Relaxed structures from a DFT study of interstitial H near the interface of amorphous Al2O3 on amorphous InGaZn4O7

They can include metastable forms and reference structures, such as a clean host or a free molecule. Learned potentials proposed many of the starting structures, and made any amorphous part.

A periodic cell (Al52Ga11HIn11O155Zn44, charge +1), relaxed in r2SCAN:
274
Lattice="11 0 0 0 11 0 0 0 25.5228" pbc="T T T"
Al 3.621 1.361 0.057
Zn 3.556 4.392 0.062
Zn 0.56 1.351 0.243
O 5.512 3.905 0.176
O 8.559 7.758 0.165
Al 10.686 4.586 0.35
Zn 2.238 6.982 0.4
Zn 5.079 8.621 0.399
Ga 6.619 0.496 0.521
Zn 10.511 7.927 0.463
O 6.988 9.728 0.581
In 7.558 5.806 0.7
O 3.2 8.861 0.793
Zn 8.604 2.296 1.43
O 6.001 7.188 1.431
O 2.982 5.602 1.453
O 3.949 1.883 1.708
O 10.412 1.559 1.842
O 6.858 1.36 2.121
O 7.752 3.968 2.086
O 10.856 4.473 2.139
O 0.871 7.613 2.093
In 7.745 8.449 2.126
In 5.695 3.196 2.3
Zn 4.455 6.513 2.403
Zn 1.349 5.702 2.601
O 8.669 6.583 2.554
Zn 2.365 8.907 2.65
Zn 10.726 10.896 2.82
O 9.542 9.356 2.954
O 1.673 10.687 3.029
Ga 3.047 0.956 3.066
Zn 0.333 2.782 3.176
O 4.866 4.875 3.343
Zn 10.499 7.692 3.553
O 3.793 7.908 3.631
In 8.944 4.816 3.653
O 6.95 9.577 3.656
O 2.162 2.439 3.809
O 4.405 10.982 3.821
Zn 6.314 0.614 3.859
O 5.487 2.503 4.399
O 1.952 5.464 4.461
Zn 5.264 8.951 4.457
Ga 8.647 10.008 4.609
O 10.204 3.365 4.715
In 3.422 3.843 4.695
O 10.284 0.157 4.801
Zn 5.738 5.753 4.853
O 0.933 8.373 4.86
O 9.963 6.3 5.034
Zn 2.613 7.297 5.095
O 7.567 5.02 5.288
Zn 1.01 10.314 5.271
O 7.669 0.428 5.36
O 6.355 7.388 5.581
Zn 4.317 0.541 5.697
In 0.382 4.819 5.765
O 8.932 8.63 5.798
Zn 9.441 1.568 5.917
Ga 8.13 6.861 5.926
O 4.655 4.657 6.114
O 2.465 0.251 6.18
In 6.462 3.24 6.187
O 5.053 9.759 6.219
In 10.758 7.938 6.62
O 1.852 3.577 6.667
O 3.279 7.715 6.85
Zn 6.652 10.787 6.917
Zn 1.54 1.649 7.026
O 5.419 1.456 7.053
O 8.218 2.471 7.136
Zn 5.374 8.149 7.261
O 0.593 6.157 7.443
O 0.795 9.514 7.432
Zn 2.869 9.602 7.394
O 10.728 1.477 7.593
O 8.761 6.886 7.743
Zn 4.7 5.111 7.998
O 6.266 4.025 8.224
Zn 2.368 6.788 8.242
O 6.771 9.594 8.429
Zn 9.72 2.861 8.533
Ga 1.998 3.824 8.531
Zn 4.247 1.169 8.575
O 5.617 6.75 8.551
Zn 0.073 10.834 8.638
Zn 7.002 2.319 8.774
O 2.582 2.107 8.906
Zn 7.318 5.613 8.857
O 3.871 10.284 8.936
Zn 10.267 5.713 8.954
O 3.134 5.114 9.144
In 8.36 8.493 9.177
O 8.813 4.462 9.343
O 0.418 3.993 9.424
O 9.549 10.119 9.698
O 5.699 1.372 9.935
O 2.375 7.714 9.876
O 8.575 2.018 10.047
Zn 5.71 10.213 10.072
O 10.447 7.132 10.263
O 1.18 10.952 10.262
O 7.545 7.055 10.444
Zn 5.538 7.271 10.407
In 2.862 9.595 10.698
Ga 8.583 0.358 10.814
In 2.149 1.683 10.99
Ga 8.436 3.659 11.085
Ga 1.089 7.245 11.069
Zn 3.474 5.1 11.216
O 6.61 3.886 11.345
O 4.784 8.832 11.271
O 7.209 10.316 11.328
Ga 5.408 2.464 11.371
Zn 0.427 4.376 11.378
Zn 10.808 9.968 11.416
O 3.709 3.176 11.549
Zn 9.004 6.913 11.746
O 3.469 0.292 11.847
O 9.623 4.911 11.845
O 4.944 6.124 11.947
O 1.712 5.749 12.059
O 1.2 8.791 12.067
O 9.781 0.39 12.2
O 0.737 2.648 12.195
O 9.408 8.596 12.693
O 8.458 2.607 12.815
Zn 6.476 5.29 12.755
Zn 4.747 7.818 12.989
Zn 7.758 9.546 13.001
O 5.634 1.599 13.106
Ga 10.186 1.955 13.143
Al 4.132 0.503 13.436
O 8.008 6.173 13.626
Zn 0.039 8.541 13.707
Zn 9.674 5.207 13.794
O 3.023 7.49 13.889
Ga 7.103 2.428 14.022
Zn 4.29 3.248 14.041
Al 1.996 6.041 14.024
Zn 1.58 2.627 14.168
O 0.207 6.604 14.228
O 6.344 8.266 14.158
O 3.217 1.627 14.34
O 6.162 4.054 14.324
O 2.696 4.391 14.254
O 0.218 1.18 14.416
O 10.425 3.61 14.439
O 4.257 9.954 14.367
O 7.222 10.596 14.584
O 1.269 9.561 14.891
Al 7.602 7.256 14.975
Al 2.896 8.869 14.96
Al 5.828 9.719 15.27
O 7.854 1.871 15.629
Al 0.409 10.955 15.575
Al 8.193 0.165 15.895
O 9.099 7.713 15.866
O 9.742 10.35 15.941
O 4.34 5.667 16.035
O 1.806 5.989 16.004
Al 5.877 4.736 16.056
Al 0.14 6.64 16.057
O 4.58 3.229 16.169
Al 10.682 3.639 16.154
Al 2.92 4.428 16.155
O 1.447 3.225 16.282
O 6.847 6.339 16.272
O 5.344 0.146 16.598
O 10.083 5.305 16.59
O 3.239 8.367 16.611
O 6.533 8.947 16.739
O 7.41 4.104 16.958
Al 9.735 8.909 16.976
O 0.916 0.544 17.078
Al 4.843 1.783 17.123
O 0.321 8.119 17.104
O 9.795 2.684 17.344
Al 7.922 2.429 17.371
Al 8.494 5.399 17.495
Al 3.538 6.447 17.451
Al 1.604 2.006 17.584
O 7.826 0.239 17.696
Al 6.432 7.464 17.819
Al 1.927 8.587 17.801
O 3.298 1.55 18.023
O 3.039 4.688 17.96
Al 6.13 10.277 18.005
O 6.188 2.308 18.186
O 5.069 6.488 18.463
O 7.813 6.646 18.577
O 9.42 9.465 18.65
O 2.441 7.173 18.657
O 2.171 9.993 18.79
O 1.014 2.995 18.93
O 9.199 4.65 19.067
O 5.965 8.812 19.067
Al 3.324 0.22 19.224
Al 10.15 3.146 19.152
Al 8.916 0.212 19.255
O 8.476 2.139 19.32
O 5.082 0.107 19.357
H 3.949 2.526 19.421
Al 2.382 4.271 19.522
Al 6.827 2.896 19.731
Al 9.963 8.536 20.041
O 6.635 4.627 20.068
O 1.051 5.378 20.097
Al 5.241 5.764 20.077
O 0.692 8.449 20.144
O 10.604 0.372 20.177
O 3.622 2.992 20.204
Al 8.232 5.694 20.152
Al 1.969 7.025 20.353
Al 1.115 10.183 20.382
O 9.383 7.014 20.489
O 7.718 10.823 20.524
O 3.587 5.484 20.627
Al 5.044 8.537 20.563
O 2.419 0.383 20.737
Al 6.053 0.285 20.924
O 5.979 2.072 21.029
O 10.477 3.086 20.979
O 3.304 8.308 20.976
O 5.873 7.052 21.163
Al 0.488 4.452 21.473
O 9.494 9.232 21.612
Al 10.743 1.47 21.687
O 5.321 9.867 21.679
Al 4.423 2.613 21.788
O 8.375 5.585 22.031
O 2.078 3.869 22.066
O 1.829 6.663 22.153
Al 9.041 7.326 22.206
Al 8.379 10.493 22.213
O 0.872 10.165 22.313
Al 2.36 0.34 22.531
O 9.218 1.138 22.505
Al 3.26 5.324 22.501
O 4.043 1.107 22.632
O 4.736 4.065 22.772
Al 2.987 8.06 22.764
O 6.805 0.345 22.931
O 1.103 1.651 22.901
O 10.727 4.894 23.011
O 7.622 7.964 22.99
O 4.222 6.813 23.143
Al 5.987 7.192 23.071
O 10.446 7.557 23.277
O 7.536 3.379 23.378
Al 8.908 4.628 23.377
Al 10.601 9.367 23.386
Al 5.055 10.522 23.391
O 3.222 9.871 23.464
Al 7.892 1.661 23.556
Al 0.811 6.393 23.686
Al 1.668 3.28 23.771
O 8.931 9.974 23.886
Al 6.026 4.215 24.012
O 2.296 5.113 24.121
O 5.736 8.853 24.107
O 6.569 5.867 24.194
O 1.95 7.883 24.244
Al 7.688 8.889 24.562
O 3.076 2.73 24.7
Al 2.114 9.591 25.027
O 5.036 0.419 25.059
O 0.425 3.172 25.107
O 0.291 9.57 25.084
O 9.057 4.711 25.16
O 7.989 1.471 25.275
O 0.326 6.168 25.439
O 2.174 0.343 25.513

A periodic cell (Al52Ga11HIn11O155Zn44, charge +1), relaxed in HSE06:
274
Lattice="11 0 0 0 11 0 0 0 25.5228" pbc="T T T"
Al 3.626 1.34 0.008
Zn 3.542 4.363 0.025
Zn 0.569 1.347 0.18
O 5.5 3.874 0.167
O 8.57 7.746 0.163
Al 10.7 4.568 0.313
Zn 2.228 6.995 0.402
Zn 10.522 7.888 0.413
Zn 5.103 8.625 0.378
Ga 6.652 0.486 0.501
O 7.017 9.719 0.562
In 7.589 5.819 0.677
O 3.213 8.847 0.773
Zn 8.622 2.295 1.407
O 3.002 5.595 1.403
O 6.026 7.191 1.42
O 3.944 1.865 1.667
O 10.441 1.552 1.812
O 6.871 1.357 2.101
O 7.772 3.976 2.059
O 10.885 4.458 2.095
O 0.892 7.587 2.085
In 7.76 8.446 2.106
In 5.721 3.188 2.258
Zn 4.468 6.506 2.364
O 8.677 6.58 2.546
Zn 1.374 5.673 2.564
Zn 2.383 8.901 2.615
Zn 10.71 10.893 2.779
O 9.549 9.346 2.946
Ga 3.066 0.963 3.034
O 1.683 10.686 3.029
Zn 0.341 2.786 3.151
O 4.879 4.867 3.301
Zn 10.505 7.681 3.522
In 8.942 4.816 3.636
O 3.812 7.904 3.608
O 6.971 9.575 3.63
O 4.405 0.012 3.833
O 2.186 2.44 3.792
Zn 6.317 0.634 3.853
O 5.544 2.534 4.359
O 1.97 5.455 4.438
Zn 5.304 8.928 4.436
In 3.452 3.848 4.626
Ga 8.651 9.995 4.594
O 10.219 3.399 4.678
O 10.282 0.153 4.777
Zn 5.768 5.708 4.827
O 0.944 8.385 4.847
O 9.968 6.308 5.016
Zn 2.625 7.304 5.064
Zn 1.051 10.338 5.13
O 7.588 5.004 5.28
O 7.679 0.411 5.357
O 6.36 7.358 5.554
Zn 4.264 0.464 5.722
In 0.395 4.829 5.726
O 8.931 8.623 5.796
Zn 9.416 1.517 5.947
Ga 8.135 6.85 5.905
O 4.646 4.633 6.077
O 2.408 0.215 6.205
In 6.45 3.211 6.182
O 5.094 9.735 6.192
In 10.767 7.952 6.571
O 1.801 3.571 6.674
O 3.257 7.721 6.835
Zn 6.635 10.796 6.912
O 5.374 1.451 7.022
Zn 1.506 1.649 7.023
O 8.189 2.447 7.153
Zn 5.329 8.121 7.22
O 0.562 6.163 7.404
Zn 2.773 9.581 7.449
O 0.759 9.434 7.537
O 10.7 1.453 7.614
O 8.716 6.876 7.733
Zn 4.688 5.123 7.952
O 6.251 4.038 8.193
Zn 2.322 6.793 8.217
Ga 1.965 3.828 8.52
O 5.595 6.756 8.54
O 6.778 9.649 8.457
Zn 4.236 1.187 8.576
Zn 9.697 2.849 8.554
Zn 0.046 10.814 8.662
Zn 6.994 2.365 8.809
Zn 7.305 5.622 8.832
O 2.561 2.125 8.922
Zn 10.227 5.722 8.915
O 3.838 10.307 8.928
O 3.116 5.118 9.103
In 8.338 8.498 9.126
O 0.391 4.021 9.41
O 8.785 4.461 9.364
O 9.511 10.108 9.717
O 2.369 7.747 9.839
O 5.681 1.409 9.942
O 8.563 2.037 10.099
Zn 5.708 10.241 10.087
O 10.429 7.121 10.243
O 1.166 10.962 10.288
O 7.535 7.093 10.42
Zn 5.535 7.29 10.395
In 2.85 9.621 10.69
Ga 8.56 0.354 10.815
In 2.145 1.694 10.993
Ga 1.069 7.284 11.003
Ga 8.425 3.681 11.118
Zn 3.512 5.103 11.14
O 4.756 8.848 11.239
Ga 5.408 2.462 11.408
O 6.609 3.884 11.382
Zn 0.381 4.393 11.358
Zn 10.786 9.959 11.425
O 7.171 10.382 11.384
O 3.714 3.196 11.553
Zn 8.98 6.948 11.727
O 3.469 0.321 11.842
O 9.598 4.943 11.87
O 4.935 6.145 11.949
O 1.711 5.782 11.994
O 1.194 8.779 12.058
O 9.761 0.392 12.197
O 0.71 2.659 12.155
O 9.418 8.615 12.688
Zn 6.467 5.303 12.778
O 8.476 2.658 12.927
Zn 4.75 7.873 12.967
Zn 7.772 9.595 13.036
O 5.63 1.625 13.149
Ga 10.182 1.941 13.111
Al 4.101 0.565 13.438
O 7.991 6.226 13.64
Zn 0.026 8.551 13.732
Zn 9.637 5.257 13.83
Al 2.025 6.099 13.815
O 3.038 7.539 13.913
Zn 4.282 3.307 14.047
Ga 7.107 2.411 14.124
O 6.332 8.345 14.099
Zn 1.529 2.722 14.159
O 3.175 1.726 14.279
O 6.154 4.061 14.345
O 2.684 4.505 14.263
O 0.351 6.652 14.334
O 0.183 1.267 14.437
O 10.588 3.77 14.426
O 4.213 10.018 14.361
O 7.224 10.641 14.627
O 1.236 9.647 14.848
Al 2.849 8.949 14.949
Al 7.545 7.33 14.976
Al 5.789 9.777 15.252
Al 0.377 0.024 15.579
O 7.796 1.89 15.784
O 8.973 7.874 15.86
Al 8.134 0.181 15.999
O 9.731 10.444 15.988
Al 10.769 3.79 16.142
Al 2.928 4.471 16.133
Al 5.912 4.782 16.051
O 4.335 5.66 16.08
Al 0.312 6.674 16.149
O 4.57 3.263 16.206
O 6.769 6.39 16.219
O 1.504 3.292 16.32
O 1.913 6.001 16.314
O 5.331 0.173 16.565
O 10.129 5.445 16.613
O 3.151 8.439 16.609
O 6.291 8.891 16.702
O 7.421 4.179 16.96
Al 9.724 8.966 16.968
O 0.94 0.577 17.065
Al 4.849 1.778 17.121
O 0.329 8.197 17.086
O 9.857 2.891 17.27
Al 3.477 6.665 17.299
Al 7.972 2.557 17.518
Al 1.638 2.025 17.588
Al 8.572 5.376 17.559
O 7.73 10.978 17.734
Al 6.399 7.444 17.787
Al 1.887 8.671 17.898
O 3.31 1.554 17.982
Al 6.073 10.231 17.98
H 4.048 4.205 18.087
O 3.144 4.524 18.091
O 6.176 2.365 18.206
O 4.985 6.535 18.414
O 7.766 6.596 18.566
O 2.452 7.205 18.642
O 9.498 9.435 18.672
O 2.234 10.067 18.852
O 1.092 2.917 19.01
O 8.771 1.892 19.082
Al 10.182 3.067 19.125
O 9.159 4.577 19.109
O 5.967 8.802 19.077
Al 8.941 0.13 19.234
O 5.121 0.139 19.344
Al 3.36 0.351 19.28
Al 5.823 3.06 19.764
Al 2.486 4.096 19.782
O 6.451 4.688 20.051
O 1.103 5.329 20.052
Al 5.185 5.927 20.066
O 0.748 8.434 20.105
Al 10.016 8.507 20.06
O 4.02 3.044 20.181
Al 8.172 5.639 20.156
O 10.686 0.275 20.264
Al 2.022 6.966 20.332
Al 1.186 10.171 20.433
O 9.351 6.994 20.462
O 3.575 5.531 20.639
Al 5.048 8.62 20.574
O 7.789 10.773 20.564
O 2.473 0.418 20.807
Al 6.147 0.296 20.881
O 10.467 3.059 20.962
O 3.327 8.308 20.978
O 6.022 2.033 21.178
O 5.862 7.132 21.18
Al 0.457 4.441 21.409
O 9.553 9.179 21.646
Al 10.745 1.452 21.663
O 5.318 9.951 21.666
Al 4.41 2.563 21.891
O 2.108 3.81 21.909
O 8.361 5.556 22.016
O 1.837 6.644 22.129
Al 9.044 7.301 22.188
Al 8.44 10.473 22.236
O 0.966 10.07 22.361
O 9.25 1.121 22.532
Al 3.282 5.32 22.494
Al 2.371 0.308 22.589
Al 2.995 8.047 22.749
O 4.011 1.104 22.774
O 4.716 4.05 22.827
O 1.095 1.628 22.889
O 6.861 0.289 22.995
O 10.744 4.849 22.969
O 7.641 7.937 22.994
O 4.226 6.792 23.147
Al 5.991 7.196 23.08
O 10.451 7.491 23.272
O 7.546 3.371 23.404
Al 8.918 4.601 23.354
Al 10.639 9.3 23.373
Al 5.089 10.524 23.393
Al 7.906 1.649 23.544
O 3.274 9.821 23.477
Al 1.644 3.253 23.71
Al 0.831 6.352 23.654
O 8.989 9.93 23.896
Al 6.041 4.21 24.023
O 2.266 5.043 24.028
O 5.762 8.837 24.091
O 6.564 5.863 24.208
O 1.965 7.84 24.222
Al 7.714 8.879 24.548
O 3.022 2.716 24.701
Al 2.135 9.557 24.993
O 5.056 0.389 25.081
O 0.4 3.156 25.052
O 9.075 4.73 25.131
O 0.32 9.512 25.079
O 8.017 1.465 25.266
O 0.362 6.137 25.413
O 2.178 0.317 25.451

A periodic cell (Al52Ga11HIn11O155Zn44, charge +1), relaxed in HSE06:
274
Lattice="11 0 0 0 11 0 0 0 25.5228" pbc="T T T"
Al 3.626 1.357 0.039
Zn 3.566 4.39 0.049
Zn 0.568 1.364 0.218
O 5.518 3.898 0.163
O 8.566 7.769 0.158
Al 10.702 4.598 0.323
Zn 2.238 6.992 0.38
Zn 10.521 7.936 0.434
Zn 5.089 8.624 0.379
Ga 6.625 0.497 0.499
O 6.992 9.73 0.562
In 7.577 5.818 0.691
O 3.203 8.864 0.766
Zn 8.612 2.289 1.416
O 2.996 5.617 1.429
O 6.011 7.194 1.411
O 3.959 1.876 1.688
O 10.429 1.56 1.829
O 6.861 1.358 2.097
O 7.77 3.97 2.073
O 10.884 4.484 2.103
O 0.875 7.617 2.087
In 7.751 8.453 2.105
In 5.722 3.199 2.279
Zn 4.464 6.521 2.388
O 8.642 6.577 2.537
Zn 1.366 5.708 2.58
Zn 2.376 8.918 2.622
Zn 10.731 10.903 2.817
O 9.541 9.358 2.94
O 1.686 10.698 3.022
Ga 3.057 0.969 3.052
Zn 0.34 2.807 3.156
O 4.875 4.876 3.316
In 8.941 4.827 3.645
Zn 10.51 7.71 3.55
O 3.798 7.917 3.62
O 6.957 9.574 3.629
O 4.407 0.02 3.838
O 2.185 2.459 3.792
Zn 6.314 0.64 3.856
O 5.553 2.537 4.368
Zn 5.29 8.939 4.448
O 1.963 5.467 4.451
In 3.438 3.864 4.647
Ga 8.638 9.996 4.59
O 10.217 3.404 4.684
O 10.271 0.149 4.792
Zn 5.758 5.717 4.847
O 0.929 8.376 4.871
O 9.972 6.303 5.013
Zn 2.616 7.316 5.086
O 7.585 5.022 5.288
Zn 0.99 10.311 5.271
O 7.667 0.405 5.359
O 6.345 7.37 5.569
Zn 4.267 0.481 5.723
In 0.392 4.83 5.742
O 8.929 8.614 5.77
Zn 9.414 1.524 5.945
Ga 8.12 6.859 5.913
O 4.646 4.634 6.095
O 2.419 0.232 6.216
In 6.45 3.218 6.188
O 5.069 9.738 6.206
In 10.74 7.921 6.603
O 1.809 3.583 6.688
O 3.249 7.718 6.862
Zn 6.626 10.79 6.915
O 5.38 1.45 7.034
Zn 1.517 1.662 7.043
O 8.19 2.451 7.141
Zn 5.331 8.126 7.243
O 0.564 6.153 7.431
Zn 2.794 9.586 7.445
O 0.742 9.48 7.457
O 10.703 1.456 7.607
O 8.743 6.904 7.733
Zn 4.692 5.11 7.983
O 6.26 4.031 8.202
Zn 2.331 6.783 8.253
Zn 9.7 2.846 8.547
Ga 1.977 3.825 8.543
O 5.612 6.749 8.55
O 6.764 9.63 8.452
Zn 4.231 1.169 8.58
Zn 0.045 10.815 8.658
Zn 6.987 2.341 8.797
Zn 7.317 5.616 8.841
O 2.56 2.111 8.919
O 3.842 10.286 8.943
Zn 10.261 5.707 8.971
O 3.124 5.112 9.13
In 8.326 8.502 9.149
O 0.406 3.997 9.444
O 8.798 4.457 9.353
O 9.52 10.099 9.716
O 5.679 1.385 9.94
O 2.368 7.722 9.883
O 8.559 2.017 10.065
Zn 5.707 10.228 10.096
O 10.472 7.099 10.296
O 1.176 10.942 10.271
O 7.552 7.077 10.433
Zn 5.54 7.269 10.411
In 2.857 9.595 10.707
Ga 8.578 0.356 10.828
In 2.14 1.67 10.996
Ga 8.428 3.654 11.101
Ga 1.107 7.239 11.093
Zn 3.478 5.088 11.229
O 4.774 8.831 11.267
Ga 5.393 2.454 11.391
O 6.606 3.866 11.373
Zn 0.417 4.374 11.401
Zn 10.797 9.947 11.419
O 7.191 10.359 11.37
O 3.697 3.163 11.534
Zn 9.007 6.921 11.739
O 3.457 0.289 11.861
O 9.608 4.901 11.862
O 4.95 6.125 11.951
O 1.72 5.742 12.077
O 1.203 8.787 12.079
O 9.793 0.394 12.191
O 0.739 2.636 12.201
O 9.414 8.599 12.704
O 8.463 2.596 12.838
Zn 6.47 5.279 12.779
Zn 4.741 7.823 12.991
Zn 7.763 9.55 13.015
O 5.62 1.603 13.128
Ga 10.19 1.944 13.147
Al 4.119 0.502 13.448
O 8 6.178 13.642
Zn 0.048 8.534 13.722
Zn 9.668 5.21 13.811
O 3.022 7.494 13.907
Ga 7.104 2.418 14.038
Al 2.005 6.04 14.048
Zn 4.292 3.231 14.095
Zn 1.571 2.63 14.183
O 0.217 6.603 14.249
O 6.343 8.272 14.166
O 3.204 1.622 14.348
O 6.163 4.042 14.347
O 2.702 4.391 14.275
O 0.204 1.181 14.436
O 4.254 9.957 14.383
O 10.441 3.618 14.452
O 7.227 10.595 14.606
O 1.27 9.568 14.912
Al 7.593 7.26 14.989
Al 2.893 8.871 14.976
Al 5.829 9.72 15.278
O 7.853 1.865 15.649
Al 0.41 10.962 15.594
Al 8.191 0.161 15.919
O 9.085 7.718 15.881
O 4.342 5.657 16.05
O 1.815 5.989 16.02
O 9.745 10.353 15.962
Al 5.88 4.733 16.072
Al 0.152 6.633 16.072
O 4.583 3.222 16.195
Al 10.689 3.644 16.163
Al 2.921 4.429 16.173
O 1.451 3.23 16.299
O 6.836 6.34 16.279
O 5.348 0.145 16.611
O 10.087 5.308 16.599
O 3.233 8.362 16.622
O 6.523 8.942 16.744
O 7.416 4.11 16.964
Al 9.735 8.907 16.983
O 0.927 0.558 17.087
Al 4.854 1.778 17.147
O 0.318 8.112 17.111
Al 7.932 2.44 17.378
O 9.8 2.695 17.352
Al 8.502 5.396 17.507
Al 3.537 6.445 17.458
Al 1.61 2.016 17.599
O 7.826 0.222 17.712
Al 6.432 7.46 17.822
Al 1.922 8.579 17.807
O 3.305 1.551 18.044
O 3.041 4.69 17.972
Al 6.137 10.271 18.009
O 6.206 2.309 18.188
O 5.067 6.494 18.47
O 7.812 6.639 18.578
O 2.439 7.168 18.66
O 9.432 9.465 18.655
O 2.168 9.987 18.787
O 1.018 3.003 18.939
O 9.202 4.652 19.076
O 5.976 8.809 19.07
Al 3.329 0.202 19.221
Al 10.155 3.149 19.157
Al 8.92 0.21 19.258
O 8.482 2.14 19.316
O 5.087 0.101 19.354
H 3.886 2.494 19.423
Al 2.391 4.278 19.535
Al 6.834 2.899 19.73
Al 9.97 8.541 20.045
O 6.638 4.627 20.068
O 1.057 5.381 20.102
Al 5.247 5.765 20.078
O 0.698 8.452 20.145
O 10.607 0.373 20.172
O 3.626 2.998 20.204
Al 8.232 5.698 20.152
Al 1.977 7.025 20.354
Al 1.115 10.186 20.378
O 9.372 7.027 20.484
O 7.725 10.825 20.525
O 3.597 5.481 20.628
Al 5.058 8.534 20.561
O 2.424 0.378 20.727
Al 6.06 0.287 20.92
O 5.986 2.072 21.023
O 10.483 3.082 20.98
O 3.32 8.303 20.969
O 5.883 7.05 21.162
Al 0.493 4.449 21.47
O 9.502 9.238 21.613
Al 10.754 1.464 21.682
O 5.33 9.869 21.671
Al 4.431 2.615 21.779
O 8.384 5.588 22.024
O 2.083 3.874 22.059
O 1.844 6.664 22.145
Al 9.046 7.326 22.201
Al 8.387 10.5 22.209
O 0.871 10.181 22.301
Al 2.367 0.344 22.518
O 9.229 1.138 22.502
Al 3.266 5.325 22.496
O 4.049 1.107 22.618
O 4.744 4.059 22.77
Al 3.004 8.057 22.752
O 6.814 0.35 22.919
O 1.115 1.655 22.887
O 10.732 4.902 23
O 7.63 7.959 22.989
O 4.234 6.809 23.137
Al 5.997 7.189 23.066
O 10.456 7.56 23.259
O 7.55 3.383 23.375
Al 8.915 4.636 23.371
Al 10.606 9.368 23.364
O 3.228 9.873 23.444
Al 5.06 10.523 23.376
Al 7.9 1.664 23.543
Al 0.822 6.397 23.667
Al 1.678 3.286 23.757
O 8.936 9.974 23.876
Al 6.037 4.215 24.006
O 2.305 5.115 24.109
O 5.744 8.854 24.088
O 6.579 5.864 24.191
O 1.959 7.889 24.219
Al 7.694 8.891 24.551
O 3.072 2.728 24.695
O 5.042 0.418 25.042
Al 2.12 9.595 25
O 0.426 3.18 25.08
O 9.068 4.729 25.148
O 0.3 9.57 25.056
O 7.992 1.471 25.257
O 0.338 6.18 25.417
O 2.179 0.343 25.492
